Relaxed structures from a DFT study of these cases:
- a regular Si-Si bond with added H near the interface of Si4O5N2 on Si(001)
- a regular Si-Si bond near the interface of Si4O5N2 on Si(001)

They can include metastable forms and reference structures, such as a clean host or a free molecule. Learned potentials proposed many of the starting structures, and made any amorphous part.

A periodic cell (H7N22O54Si154, charge +2, net moment 1 μB), relaxed in r2SCAN:
237
Lattice="11.5491 0 0 0 11.5491 0 -0.5436 -0.5228 28.8671" pbc="T T T"
O 10.909 7.294 0.165
O 0.39 11.346 0.318
O 3.303 11.327 0.349
Si 10.292 11.42 0.49
Si 2.193 3.55 0.641
Si 9.291 3.846 0.567
O 5.155 6.019 0.6
Si 4.948 11.259 0.62
Si 4.576 7.53 0.65
Si 5.198 3.278 0.812
Si 9.461 7.442 0.994
Si 2.272 7.581 1.003
Si 1.839 11.349 1.125
Si 9.551 1.789 1.812
O 5.553 8.074 1.839
Si 5.471 5.231 2.04
Si 1.784 5.521 2.021
Si 9.536 9.575 1.955
Si 5.489 1.462 2.146
Si 1.827 1.831 2.244
Si 9.368 5.516 2.231
Si 5.53 9.658 2.301
Si 1.808 9.405 2.382
Si 7.584 1.716 3.268
Si 11.34 1.856 3.41
Si 7.385 5.598 3.419
Si 11.394 5.55 3.419
Si 7.612 9.651 3.395
Si 3.638 5.544 3.497
Si 11.321 9.458 3.504
Si 3.692 1.717 3.627
Si 3.672 9.559 3.74
Si 7.49 3.647 4.737
Si 7.491 7.605 4.702
Si 7.578 -0.071 4.824
Si 11.35 7.492 4.802
Si 11.353 11.442 4.786
Si 3.688 3.68 4.919
Si 11.368 3.703 4.86
Si 3.691 7.497 4.87
Si 3.637 11.437 5.056
Si 9.4 7.526 6.125
Si 9.467 -0.111 6.197
Si 1.735 3.677 6.233
Si 5.636 3.667 6.211
Si 9.406 3.697 6.161
Si 1.725 7.528 6.176
Si 5.633 7.548 6.176
Si 5.654 11.42 6.223
Si 1.656 11.431 6.251
Si 5.635 5.621 7.546
Si 9.411 5.627 7.534
Si 1.705 9.466 7.528
Si 5.609 9.469 7.545
Si 9.439 9.466 7.502
Si 1.714 1.777 7.609
Si 5.615 1.766 7.589
Si 9.446 1.793 7.567
Si 1.735 5.624 7.572
Si 3.671 1.752 8.913
Si 7.526 1.763 8.934
Si 3.688 5.631 8.909
Si 7.524 5.629 8.941
Si 11.344 5.631 8.919
Si 3.642 9.485 8.863
Si 7.531 9.467 8.898
Si 11.349 9.475 8.894
Si 11.354 1.777 8.952
Si -0.184 -0.168 10.294
Si 3.654 -0.173 10.265
Si 7.517 -0.171 10.279
Si -0.185 3.696 10.284
Si 3.675 3.676 10.252
Si 7.51 3.687 10.271
Si -0.182 7.581 10.269
Si 3.651 7.589 10.251
Si 7.519 7.568 10.287
Si 5.571 -0.175 11.624
Si 9.434 -0.167 11.646
Si 9.429 3.649 11.612
Si 1.761 3.659 11.623
Si 5.585 3.69 11.626
Si 5.565 7.647 11.62
Si 9.457 7.596 11.634
Si 1.756 -0.178 11.662
Si 1.738 7.557 11.652
Si 9.477 5.605 12.861
Si 5.508 5.686 12.874
Si 1.741 1.748 13.029
Si 5.586 1.736 12.972
Si 9.41 1.742 13.016
Si 1.743 5.581 12.959
Si 1.796 9.467 13.065
Si 5.618 9.533 13.093
Si 9.422 9.502 13.056
Si 7.501 5.779 14.048
Si -0.201 5.443 14.274
Si 3.645 5.677 14.346
Si -0.213 1.673 14.377
Si 7.472 1.719 14.38
Si 3.696 1.778 14.37
Si -0.174 9.439 14.362
Si 3.715 9.484 14.5
Si 7.544 9.63 14.517
Si 7.309 3.858 15.279
Si -0.181 7.403 15.506
Si 7.507 7.552 15.593
Si 3.686 3.734 15.708
Si -0.208 -0.233 15.805
Si 3.744 -0.083 15.816
Si 11.191 3.548 15.782
Si 3.75 7.527 15.863
Si 7.612 -0.011 16.064
Si 9.021 3.857 16.765
Si 5.633 4.449 16.83
Si 9.456 7.091 16.787
Si 1.659 7.208 16.894
Si 1.738 0.113 17.033
H 1.703 1.732 16.959
Si 1.714 3.454 16.967
Si 5.768 6.81 16.969
Si 5.578 -0.029 17.335
H 1.703 5.764 17.34
N 9.273 5.426 17.405
Si 9.67 -0.035 17.494
O 8.292 2.75 17.793
O 1.317 8.177 18.167
O 5.347 10.118 18.215
O 6.047 3.96 18.369
N 9.76 7.629 18.421
O 10.256 1.123 18.537
N 5.643 1.354 18.452
O 6.277 6.982 18.517
O 9.472 10.232 18.463
Si 6.897 2.598 18.638
O 1.991 3.588 18.553
Si 9.682 5.997 18.95
Si 1.842 -0.02 19.427
O 11.113 5.419 19.441
Si 9.381 8.935 19.434
N 3.557 -0.088 19.621
O 3.399 8.687 19.584
Si 4.424 9.948 19.57
Si 1.78 8.457 19.691
Si 4.545 1.326 19.83
Si 7.127 7.063 19.905
N 1.03 1.488 19.992
N 7.794 8.665 20.024
Si 10.843 1.332 20.059
O 7.407 2.319 20.133
Si 1.925 3.019 20.092
N 8.47 5.916 20.126
N 1.18 10.055 20.117
N 3.485 2.519 20.618
O 1.325 7.122 20.575
O 7.564 -0.3 20.813
Si 0.43 5.716 20.787
O 10.375 9.037 20.764
O 5.412 9.716 20.822
O 10.557 0.012 20.934
O 10.138 2.528 20.895
O 1.337 4.322 20.944
H 6.125 6.837 20.946
Si 7.018 9.748 21.085
Si -0.135 10.224 21.222
Si 7.059 1.182 21.263
N 5.378 1.156 21.37
Si 9.011 5.653 21.737
N 10.754 5.883 22.016
H 2.924 0.503 22.115
Si 3.894 1.601 22.117
O 8.623 4.167 22.239
Si 9.257 2.686 22.279
O 8.01 1.655 22.477
O 8.098 6.713 22.55
O 7.319 9.281 22.617
O 0.495 10.399 22.709
Si 7.228 7.824 23.328
O 5.64 7.438 23.369
O 10.2 2.453 23.558
O 3.953 2.047 23.679
Si 10.965 6.172 23.714
H 1.241 4.714 23.75
O 10.807 7.756 24.065
Si 0.998 10.905 24.197
H 7.069 4.386 24.327
N 0.862 5.469 24.309
O 3.224 8.102 24.343
O 2.512 -0.066 24.382
O 9.647 5.545 24.447
O 0.064 0.577 24.675
Si 4.703 7.518 24.688
Si 3.577 1.033 24.94
N 7.837 7.75 24.927
Si 10.48 1.684 24.951
N 0.875 9.492 25.145
N 7.108 4.953 25.163
Si 8.385 6.084 25.315
Si 10.901 8.761 25.343
O 4.91 0.263 25.438
O 4.595 6.03 25.368
O 9.787 9.925 25.423
O 9.192 0.934 25.587
Si 2.195 8.51 25.552
N 5.378 8.62 25.828
O 10.966 2.811 25.988
Si 1.348 5.557 25.966
Si 7.06 8.831 26.041
N 7.272 10.552 26.031
O 3.023 1.944 26.156
Si 5.729 5.148 26.157
O 1.809 7.083 26.223
Si 8.898 11.026 26.23
O 2.474 4.473 26.397
Si 5.936 -0.082 26.66
O 10.868 7.92 26.72
O 2.957 9.386 26.668
N 5.094 3.673 26.789
N 8.867 6.147 26.943
Si 3.401 3.291 27.009
N 0.008 5.265 27.017
Si 4.453 9.102 27.175
O 6.495 1.297 27.308
Si -0.4 3.63 27.355
O 6.285 6.032 27.415
Si 10.454 6.515 27.424
O 7.454 8.379 27.56
O 9.234 11.028 27.826
Si 6.083 2.756 27.913
Si 7.62 6.789 27.941
N 5.101 10.539 27.893
O 0.723 2.827 28.19
O 4.376 7.892 28.229
O 9.906 3.616 28.359
O 7.434 3.451 28.469
H 1.202 7.313 28.52
N 3.191 2.988 28.734

A periodic cell (H7N22O54Si154, charge -1), relaxed in r2SCAN:
237
Lattice="11.5491 0 0 0 11.5491 0 -0.5436 -0.5228 28.8671" pbc="T T T"
O 10.909 7.283 0.152
O 0.392 11.349 0.294
O 3.301 11.322 0.319
Si 10.297 11.416 0.493
Si 9.299 3.839 0.572
O 5.151 6.016 0.592
Si 4.942 11.239 0.63
Si 2.198 3.556 0.651
Si 4.568 7.524 0.653
Si 5.202 3.28 0.827
Si 9.465 7.438 0.993
Si 2.266 7.583 1.008
Si 1.842 11.349 1.115
Si 9.554 1.784 1.809
O 5.54 8.064 1.844
Si 9.542 9.573 1.948
Si 5.467 5.23 2.041
Si 1.78 5.521 2.013
Si 5.479 1.451 2.133
Si 1.83 1.825 2.228
Si 9.365 5.513 2.227
Si 5.52 9.655 2.292
Si 1.808 9.419 2.371
Si 7.575 1.719 3.263
Si 11.344 1.856 3.41
Si 7.38 5.604 3.418
Si 11.392 5.554 3.421
Si 7.607 9.649 3.384
Si 3.634 5.554 3.497
Si 11.326 9.453 3.505
Si 3.687 1.722 3.628
Si 3.671 9.562 3.739
Si 7.482 3.649 4.734
Si 7.483 7.609 4.701
Si 7.57 -0.07 4.814
Si 11.34 7.495 4.803
Si 11.346 11.444 4.781
Si 3.681 3.685 4.912
Si 11.363 3.702 4.858
Si 3.677 7.505 4.864
Si 3.624 11.446 5.048
Si 9.392 7.53 6.128
Si 9.459 -0.11 6.195
Si 1.728 3.684 6.236
Si 5.625 3.676 6.213
Si 9.398 3.703 6.164
Si 1.716 7.531 6.18
Si 5.617 7.551 6.17
Si 5.641 11.426 6.215
Si 1.65 11.434 6.252
Si 5.626 5.632 7.549
Si 9.398 5.636 7.542
Si 1.688 9.471 7.529
Si 5.59 9.474 7.533
Si 9.423 9.469 7.507
Si 1.702 1.781 7.611
Si 5.605 1.769 7.586
Si 9.432 1.795 7.569
Si 1.724 5.631 7.577
Si 3.66 1.758 8.917
Si 7.511 1.768 8.939
Si 3.676 5.641 8.916
Si 7.508 5.644 8.949
Si 11.333 5.639 8.927
Si 3.629 9.495 8.861
Si 7.503 9.469 8.891
Si 11.337 9.481 8.9
Si 11.341 1.783 8.957
Si 3.638 -0.169 10.271
Si 7.487 -0.178 10.276
Si 11.349 -0.164 10.303
Si 3.663 3.684 10.258
Si 7.491 3.7 10.27
Si 11.35 3.703 10.29
Si 3.639 7.606 10.258
Si 7.492 7.587 10.302
Si 11.354 7.592 10.283
Si 5.551 -0.163 11.638
Si 9.402 -0.176 11.634
Si 1.748 3.667 11.63
Si 5.571 3.704 11.634
Si 9.407 3.659 11.605
Si 9.436 7.619 11.638
Si 5.538 7.655 11.647
Si 1.744 -0.162 11.674
Si 1.732 7.574 11.665
Si 9.453 5.625 12.847
Si 5.46 5.689 12.905
Si 9.373 1.735 12.98
Si 1.73 1.761 13.044
Si 5.551 1.754 12.982
Si 1.747 5.596 12.962
Si 1.782 9.486 13.088
Si 9.423 9.517 13.082
Si 5.584 9.55 13.121
Si 7.478 5.775 14.038
Si -0.218 5.45 14.232
Si -0.268 1.687 14.327
Si 7.453 1.732 14.364
Si 3.685 1.851 14.396
Si 3.611 5.615 14.413
Si -0.174 9.479 14.415
Si 3.686 9.524 14.549
Si 7.528 9.631 14.526
Si 7.279 3.864 15.283
Si -0.167 7.397 15.494
Si 7.495 7.541 15.594
Si 11.234 3.562 15.696
Si -0.168 -0.152 15.831
Si 3.678 -0.006 15.838
Si 3.489 3.716 15.854
Si 3.725 7.525 15.862
Si 7.604 0.001 16.058
Si 9.06 3.837 16.687
Si 5.556 4.404 16.795
Si 9.466 7.072 16.761
Si 5.746 6.769 16.946
Si 1.652 7.193 16.925
Si 1.717 0.514 17.045
Si 1.448 2.954 17.233
Si 5.552 -0.003 17.307
N 9.287 5.405 17.376
Si 9.678 -0.029 17.491
H 1.699 5.817 17.492
O 8.317 2.74 17.75
H 0.197 2.801 18.097
O 1.304 8.249 18.139
O 5.344 10.131 18.188
O 6.065 3.957 18.341
N 9.772 7.602 18.407
O 9.473 10.193 18.408
N 5.666 1.355 18.459
O 6.278 6.962 18.498
O 10.21 1.065 18.617
Si 6.926 2.605 18.6
O 2.319 3.515 18.586
Si 9.694 5.967 18.916
Si 1.854 0.035 19.381
O 11.119 5.409 19.438
Si 9.402 8.921 19.4
Si 4.426 9.967 19.542
N 3.575 -0.071 19.625
O 3.399 8.706 19.579
Si 1.774 8.502 19.656
Si 4.576 1.332 19.84
Si 7.14 7.045 19.868
N 7.816 8.643 20.006
Si 10.891 1.359 20.079
N 1.076 1.502 20.096
O 7.446 2.318 20.103
Si 2.01 3.03 20.107
N 8.482 5.896 20.107
N 1.191 10.096 20.096
O 1.319 7.155 20.547
N 3.538 2.497 20.715
O 10.387 9.067 20.739
O 7.615 -0.32 20.787
Si 0.459 5.727 20.754
O 5.434 9.713 20.785
O 10.175 2.565 20.905
O 1.39 4.36 20.933
H 6.154 6.825 20.928
O 10.586 0.055 20.996
Si 7.036 9.738 21.045
Si 7.109 1.169 21.22
Si -0.114 10.252 21.199
N 5.439 1.12 21.373
Si 9.029 5.647 21.708
N 10.772 5.884 22.001
Si 3.96 1.543 22.139
H 3.05 0.396 22.163
Si 9.28 2.692 22.267
O 8.637 4.172 22.251
O 8.049 1.643 22.448
O 8.119 6.7 22.547
O 7.32 9.27 22.59
O 0.517 10.365 22.707
Si 7.24 7.817 23.301
O 5.651 7.425 23.364
O 10.201 2.462 23.57
O 3.99 2.017 23.702
H 1.333 4.806 23.692
Si 10.974 6.168 23.691
O 10.806 7.754 24.053
Si 1.002 10.888 24.184
H 7.076 4.391 24.306
N 0.868 5.467 24.302
O 3.232 8.085 24.342
O 2.509 -0.076 24.409
O 9.668 5.542 24.451
O 0.058 0.556 24.664
Si 4.715 7.506 24.682
Si 10.483 1.672 24.944
N 7.843 7.746 24.909
Si 3.586 1.017 24.952
N 0.883 9.478 25.146
N 7.119 4.945 25.151
Si 8.395 6.082 25.299
Si 10.908 8.749 25.334
O 4.608 6.016 25.36
O 9.793 9.913 25.428
O 4.909 0.233 25.455
O 9.194 0.921 25.582
Si 2.203 8.496 25.551
N 5.385 8.606 25.824
O 10.972 2.783 25.998
Si 1.355 5.544 25.957
Si 7.067 8.821 26.028
N 7.276 10.543 26.028
O 3.035 1.933 26.168
Si 5.742 5.133 26.151
O 1.824 7.069 26.226
Si 8.902 11.016 26.232
O 2.484 4.462 26.384
Si 5.94 -0.1 26.674
O 10.878 7.902 26.707
O 2.97 9.372 26.662
N 5.104 3.663 26.788
N 8.871 6.141 26.93
Si 3.408 3.284 27.018
N 0.011 5.252 27.002
Si 4.464 9.087 27.177
O 6.492 1.285 27.315
Si -0.392 3.617 27.357
O 6.296 6.02 27.405
Si 10.458 6.501 27.414
O 7.463 8.368 27.545
O 9.23 11.022 27.826
Si 6.085 2.747 27.926
Si 7.629 6.78 27.935
N 5.113 10.517 27.899
O 0.736 2.825 28.189
O 4.381 7.869 28.219
O 9.914 3.617 28.359
O 7.449 3.438 28.455
H 1.204 7.308 28.52
N 3.197 2.995 28.735

A periodic cell (H7N22O54Si154, charge +1), relaxed in r2SCAN:
237
Lattice="11.5491 0 0 0 11.5491 0 -0.5436 -0.5228 28.8671" pbc="T T T"
O 10.912 7.292 0.162
O 0.398 11.349 0.299
O 3.307 11.324 0.324
Si 10.304 11.414 0.498
Si 9.297 3.842 0.572
O 5.157 6.021 0.591
Si 4.949 11.249 0.627
Si 2.2 3.555 0.655
Si 4.575 7.529 0.653
Si 5.203 3.281 0.826
Si 9.468 7.442 1.002
Si 2.274 7.583 1.007
Si 1.849 11.349 1.117
Si 9.561 1.785 1.808
O 5.55 8.066 1.845
Si 5.475 5.232 2.035
Si 1.791 5.522 2.014
Si 9.552 9.575 1.955
Si 5.488 1.454 2.135
Si 1.84 1.823 2.231
Si 9.375 5.513 2.229
Si 5.534 9.659 2.286
Si 1.819 9.418 2.371
Si 7.586 1.715 3.261
Si 11.354 1.855 3.406
Si 7.389 5.602 3.416
Si 11.404 5.552 3.418
Si 7.618 9.648 3.384
Si 3.647 5.554 3.497
Si 11.339 9.45 3.505
Si 3.699 1.719 3.629
Si 3.687 9.562 3.735
Si 7.497 3.646 4.729
Si 7.498 7.606 4.697
Si 7.584 -0.073 4.814
Si 11.358 7.491 4.798
Si 11.364 11.442 4.774
Si 3.698 3.683 4.909
Si 11.379 3.7 4.852
Si 3.695 7.505 4.862
Si 3.642 11.441 5.05
Si 9.412 7.523 6.119
Si 1.745 3.679 6.229
Si 5.643 3.67 6.208
Si 9.415 3.699 6.155
Si 1.734 7.526 6.175
Si 5.636 7.547 6.169
Si 1.665 11.428 6.247
Si 5.66 11.416 6.218
Si 9.48 11.435 6.185
Si 5.648 5.625 7.544
Si 9.42 5.629 7.532
Si 1.706 9.464 7.524
Si 5.616 9.464 7.54
Si 9.454 9.463 7.492
Si 1.722 1.777 7.603
Si 5.627 1.763 7.582
Si 9.457 1.79 7.557
Si 1.743 5.625 7.57
Si 3.68 1.748 8.906
Si 7.54 1.759 8.927
Si 11.363 1.775 8.949
Si 3.698 5.632 8.906
Si 7.534 5.636 8.939
Si 11.353 5.631 8.919
Si 3.644 9.483 8.857
Si 7.547 9.459 8.881
Si 11.358 9.471 8.896
Si 3.687 3.674 10.244
Si -0.18 -0.17 10.294
Si 3.657 -0.178 10.26
Si 7.53 -0.187 10.261
Si -0.179 3.694 10.283
Si 7.527 3.689 10.258
Si -0.173 7.579 10.278
Si 3.656 7.591 10.252
Si 7.542 7.577 10.291
Si 5.587 -0.19 11.601
Si 9.434 -0.184 11.641
Si 9.435 3.649 11.609
Si 1.773 3.655 11.615
Si 5.603 3.692 11.607
Si 5.58 7.675 11.606
Si 1.761 -0.184 11.663
Si 1.747 7.553 11.665
Si 9.475 7.592 11.654
Si 5.552 5.705 12.832
Si 5.62 1.723 12.931
Si 9.508 5.593 12.879
Si 1.734 1.749 13.024
Si 9.396 1.731 12.992
Si 1.76 5.566 12.967
Si 1.799 9.466 13.079
Si 5.616 9.547 13.109
Si 9.444 9.502 13.08
Si 7.519 5.787 14.043
Si -0.245 1.64 14.349
Si 3.732 1.729 14.31
Si -0.174 5.417 14.305
Si 3.703 5.711 14.304
Si 7.472 1.712 14.38
Si -0.153 9.436 14.403
Si 3.708 9.507 14.526
Si 7.551 9.635 14.522
Si 7.271 3.864 15.261
Si 3.891 3.715 15.546
Si -0.154 7.38 15.527
Si 7.518 7.555 15.596
Si -0.179 -0.214 15.83
Si 3.711 -0.043 15.843
Si 11.13 3.489 15.769
Si 3.747 7.532 15.866
Si 7.613 -0.013 16.079
H 2.407 3.692 16.193
Si 8.98 3.844 16.757
Si 9.465 7.077 16.783
Si 5.643 4.484 16.867
Si 1.675 7.18 16.933
Si 5.769 6.838 16.972
Si 1.721 0.389 17.058
Si 1.411 2.791 17.126
Si 5.563 -0.024 17.336
N 9.258 5.408 17.402
Si 9.682 -0.035 17.505
H 1.749 5.794 17.478
O 8.27 2.734 17.794
O 1.324 8.228 18.145
O 5.328 10.122 18.216
O 6.047 3.963 18.39
N 9.752 7.613 18.422
N 5.628 1.355 18.462
O 1.902 3.461 18.53
O 6.27 6.999 18.525
O 9.489 10.223 18.468
O 10.255 1.118 18.571
Si 6.884 2.589 18.65
Si 9.664 5.981 18.948
Si 1.824 -0.002 19.424
O 11.089 5.399 19.444
Si 9.387 8.925 19.434
N 3.542 -0.091 19.634
O 3.389 8.688 19.605
Si 4.411 9.95 19.576
Si 1.766 8.474 19.677
Si 4.528 1.322 19.837
Si 7.124 7.071 19.912
N 7.798 8.67 20.028
Si 10.82 1.313 20.109
N 1.001 1.47 20.084
O 7.397 2.32 20.145
Si 1.898 2.997 20.112
N 8.455 5.911 20.129
N 1.161 10.068 20.104
O 1.303 7.128 20.549
N 3.47 2.518 20.624
O 7.557 -0.292 20.823
Si 0.419 5.72 20.774
O 10.382 9.016 20.766
O 5.412 9.718 20.819
O 10.108 2.517 20.925
O 1.34 4.334 20.927
O 10.515 -0.013 20.967
H 6.12 6.85 20.951
Si 7.016 9.752 21.087
Si -0.14 10.216 21.226
Si 7.044 1.185 21.276
N 5.363 1.155 21.376
Si 9.006 5.656 21.74
N 10.75 5.881 22.014
H 2.913 0.502 22.124
Si 3.881 1.601 22.125
Si 9.23 2.691 22.306
O 8.606 4.175 22.251
O 7.978 1.665 22.499
O 8.099 6.727 22.544
O 7.314 9.287 22.619
O 0.509 10.388 22.705
Si 7.227 7.829 23.332
O 5.641 7.438 23.37
O 10.175 2.461 23.581
O 3.946 2.051 23.684
Si 10.964 6.175 23.712
H 1.226 4.703 23.753
O 10.81 7.76 24.059
Si 1 10.902 24.196
H 7.069 4.389 24.326
N 0.861 5.468 24.305
O 3.226 8.1 24.34
O 2.512 -0.064 24.388
O 9.643 5.551 24.441
O 0.057 0.575 24.655
Si 4.705 7.516 24.692
Si 3.578 1.035 24.949
N 7.839 7.753 24.927
Si 10.48 1.681 24.964
N 0.877 9.491 25.145
N 7.108 4.955 25.162
Si 8.384 6.086 25.319
Si 10.903 8.76 25.343
O 4.914 0.265 25.434
O 4.599 6.027 25.368
O 9.789 9.925 25.423
O 9.197 0.929 25.604
Si 2.198 8.508 25.551
N 5.379 8.618 25.828
O 10.985 2.802 25.994
Si 1.35 5.552 25.966
Si 7.059 8.831 26.045
N 7.272 10.552 26.028
O 3.024 1.945 26.163
Si 5.731 5.144 26.162
O 1.81 7.08 26.215
Si 8.899 11.019 26.242
O 2.477 4.469 26.389
Si 5.936 -0.082 26.665
O 10.872 7.913 26.714
O 2.962 9.383 26.663
N 5.098 3.672 26.792
N 8.87 6.148 26.943
Si 3.403 3.292 27.022
N 0.01 5.261 27.013
Si 4.456 9.101 27.18
O 6.495 1.299 27.305
Si -0.391 3.626 27.365
O 6.291 6.034 27.412
Si 10.457 6.511 27.426
O 7.458 8.378 27.56
O 9.23 11.012 27.833
Si 6.084 2.755 27.925
Si 7.625 6.789 27.948
N 5.105 10.537 27.89
O 0.732 2.829 28.198
O 4.379 7.887 28.225
O 9.905 3.614 28.351
O 7.442 3.449 28.467
H 1.209 7.308 28.521
N 3.196 2.994 28.738

A periodic cell (H7N22O54Si154, charge +1), relaxed in r2SCAN:
237
Lattice="11.5491 0 0 0 11.5491 0 -0.5436 -0.5228 28.8671" pbc="T T T"
O 10.909 7.289 0.166
O 0.394 11.347 0.303
O 3.303 11.322 0.329
Si 10.299 11.414 0.498
Si 9.294 3.84 0.579
O 5.156 6.016 0.599
Si 4.943 11.242 0.636
Si 2.197 3.554 0.663
Si 4.569 7.524 0.659
Si 5.202 3.28 0.835
Si 9.464 7.438 1.004
Si 2.267 7.58 1.011
Si 1.843 11.347 1.121
Si 9.554 1.782 1.812
O 5.54 8.061 1.855
Si 5.471 5.231 2.045
Si 1.782 5.521 2.019
Si 9.543 9.573 1.954
Si 5.481 1.45 2.141
Si 1.831 1.821 2.236
Si 9.368 5.511 2.235
Si 5.523 9.654 2.295
Si 1.811 9.416 2.374
Si 7.578 1.715 3.264
Si 11.344 1.853 3.412
Si 7.382 5.603 3.422
Si 11.395 5.552 3.424
Si 7.61 9.648 3.386
Si 3.638 5.553 3.501
Si 11.329 9.45 3.507
Si 3.69 1.719 3.633
Si 3.675 9.56 3.741
Si 7.487 3.645 4.733
Si 7.488 7.608 4.7
Si 7.573 -0.072 4.816
Si 11.346 7.492 4.802
Si 11.35 11.441 4.78
Si 3.687 3.683 4.914
Si 11.367 3.699 4.857
Si 3.684 7.504 4.867
Si 3.628 11.442 5.052
Si 9.399 7.525 6.123
Si 1.733 3.68 6.234
Si 5.632 3.672 6.212
Si 9.403 3.699 6.16
Si 1.722 7.527 6.178
Si 5.626 7.549 6.171
Si 5.647 11.42 6.216
Si 9.464 11.435 6.191
Si 1.652 11.43 6.25
Si 5.636 5.628 7.546
Si 9.405 5.631 7.535
Si 1.693 9.466 7.526
Si 5.601 9.47 7.537
Si 9.433 9.462 7.499
Si 1.708 1.777 7.607
Si 5.612 1.765 7.583
Si 9.439 1.791 7.562
Si 1.73 5.627 7.573
Si 3.667 1.75 8.909
Si 7.521 1.762 8.932
Si 11.347 1.777 8.95
Si 3.684 5.635 8.908
Si 7.52 5.64 8.944
Si 11.338 5.635 8.92
Si 3.635 9.486 8.856
Si 7.522 9.462 8.887
Si 11.343 9.476 8.894
Si 3.675 3.677 10.246
Si -0.191 -0.168 10.295
Si 3.651 -0.177 10.26
Si 7.512 -0.183 10.268
Si -0.194 3.697 10.28
Si 7.502 3.693 10.262
Si -0.193 7.587 10.274
Si 3.643 7.596 10.252
Si 7.504 7.579 10.298
Si 5.574 -0.192 11.613
Si 9.423 -0.178 11.641
Si 1.756 3.66 11.61
Si 5.582 3.694 11.621
Si 9.417 3.657 11.601
Si 9.447 7.624 11.638
Si 5.546 7.651 11.634
Si 1.755 -0.184 11.658
Si 1.731 7.568 11.654
Si 9.438 5.623 12.838
Si 5.607 1.724 12.94
Si 1.735 5.583 12.945
Si 5.476 5.683 12.885
Si 1.758 1.75 13.011
Si 9.382 1.741 12.989
Si 1.793 9.472 13.08
Si 5.605 9.538 13.114
Si 9.434 9.518 13.093
Si 7.476 5.791 14.046
Si -0.229 5.493 14.228
Si -0.222 1.623 14.316
Si 3.735 1.758 14.33
Si 7.465 1.713 14.383
Si 3.609 5.672 14.369
Si -0.154 9.465 14.414
Si 3.701 9.493 14.527
Si 7.537 9.633 14.534
Si 7.24 3.862 15.257
Si -0.174 7.404 15.531
Si 10.965 3.535 15.562
Si 7.494 7.55 15.606
Si 3.677 3.688 15.682
Si 3.724 -0.056 15.829
Si -0.16 -0.176 15.85
Si 3.724 7.527 15.879
Si 7.615 -0.009 16.085
H 0.57 3.548 16.697
Si 8.932 3.868 16.749
Si 5.594 4.443 16.832
Si 9.451 7.084 16.787
Si 1.656 7.186 16.942
Si 5.747 6.805 16.974
Si 1.764 0.411 17.068
Si 2.021 2.828 17.103
Si 5.563 -0.024 17.341
N 9.269 5.411 17.404
Si 9.689 -0.017 17.515
H 1.718 5.799 17.486
O 8.264 2.742 17.788
O 1.304 8.237 18.153
O 5.327 10.119 18.214
O 6.028 3.953 18.368
N 9.761 7.614 18.424
N 5.628 1.348 18.479
O 6.272 6.97 18.52
O 9.501 10.228 18.462
O 10.259 1.136 18.576
Si 6.877 2.592 18.648
O 2.166 3.47 18.589
Si 9.678 5.982 18.95
Si 1.842 0.008 19.427
O 11.105 5.4 19.442
Si 9.393 8.931 19.431
O 3.388 8.688 19.6
Si 4.416 9.946 19.577
N 3.556 -0.093 19.654
Si 1.764 8.482 19.68
Si 4.553 1.308 19.876
Si 7.13 7.06 19.904
N 7.803 8.661 20.017
Si 10.848 1.342 20.101
N 1.031 1.497 20.068
O 7.405 2.318 20.14
N 8.467 5.905 20.127
N 1.17 10.08 20.108
Si 1.963 2.999 20.152
O 1.305 7.136 20.554
N 3.506 2.491 20.705
O 7.585 -0.307 20.806
Si 0.431 5.721 20.777
O 10.382 9.04 20.765
O 5.423 9.708 20.814
O 10.139 2.544 20.922
O 1.361 4.34 20.925
H 6.131 6.844 20.948
O 10.545 0.019 20.967
Si 7.027 9.743 21.08
Si -0.133 10.233 21.227
Si 7.079 1.17 21.269
N 5.404 1.122 21.403
Si 9.011 5.651 21.74
N 10.757 5.876 22.015
H 2.987 0.433 22.167
Si 3.926 1.557 22.171
Si 9.257 2.695 22.303
O 8.612 4.17 22.254
O 8.023 1.647 22.485
O 8.103 6.72 22.545
O 7.323 9.28 22.613
O 0.51 10.391 22.711
Si 7.231 7.825 23.331
O 5.644 7.438 23.373
O 10.195 2.468 23.584
O 3.968 2.032 23.72
Si 10.968 6.169 23.715
H 1.233 4.701 23.757
O 10.81 7.754 24.061
Si 0.998 10.898 24.206
H 7.07 4.384 24.326
N 0.863 5.463 24.311
O 3.228 8.095 24.345
O 2.507 -0.07 24.412
O 9.646 5.545 24.443
O 0.055 0.569 24.666
Si 4.707 7.511 24.695
N 7.841 7.747 24.928
Si 3.578 1.02 24.98
Si 10.479 1.679 24.967
N 0.877 9.483 25.149
N 7.109 4.948 25.163
Si 8.386 6.08 25.32
Si 10.902 8.754 25.346
O 4.601 6.02 25.367
O 9.79 9.92 25.426
O 4.909 0.243 25.46
O 9.191 0.926 25.595
Si 2.2 8.502 25.557
N 5.381 8.61 25.835
O 10.976 2.795 26.006
Si 1.351 5.547 25.971
Si 7.061 8.824 26.048
N 7.273 10.545 26.036
O 3.022 1.934 26.188
Si 5.731 5.137 26.164
O 1.811 7.075 26.221
Si 8.899 11.017 26.241
O 2.477 4.463 26.394
Si 5.939 -0.094 26.683
O 10.87 7.907 26.717
O 2.964 9.377 26.669
N 5.097 3.666 26.797
N 8.869 6.14 26.945
Si 3.402 3.289 27.034
N 0.01 5.257 27.018
Si 4.457 9.092 27.187
O 6.493 1.29 27.32
Si -0.392 3.622 27.373
O 6.291 6.027 27.413
Si 10.456 6.506 27.429
O 7.461 8.37 27.562
O 9.232 11.018 27.832
Si 6.083 2.75 27.933
Si 7.624 6.78 27.95
N 5.109 10.523 27.905
O 0.734 2.826 28.203
O 4.377 7.877 28.231
O 9.91 3.616 28.367
O 7.443 3.445 28.467
H 1.205 7.306 28.524
N 3.195 2.997 28.75
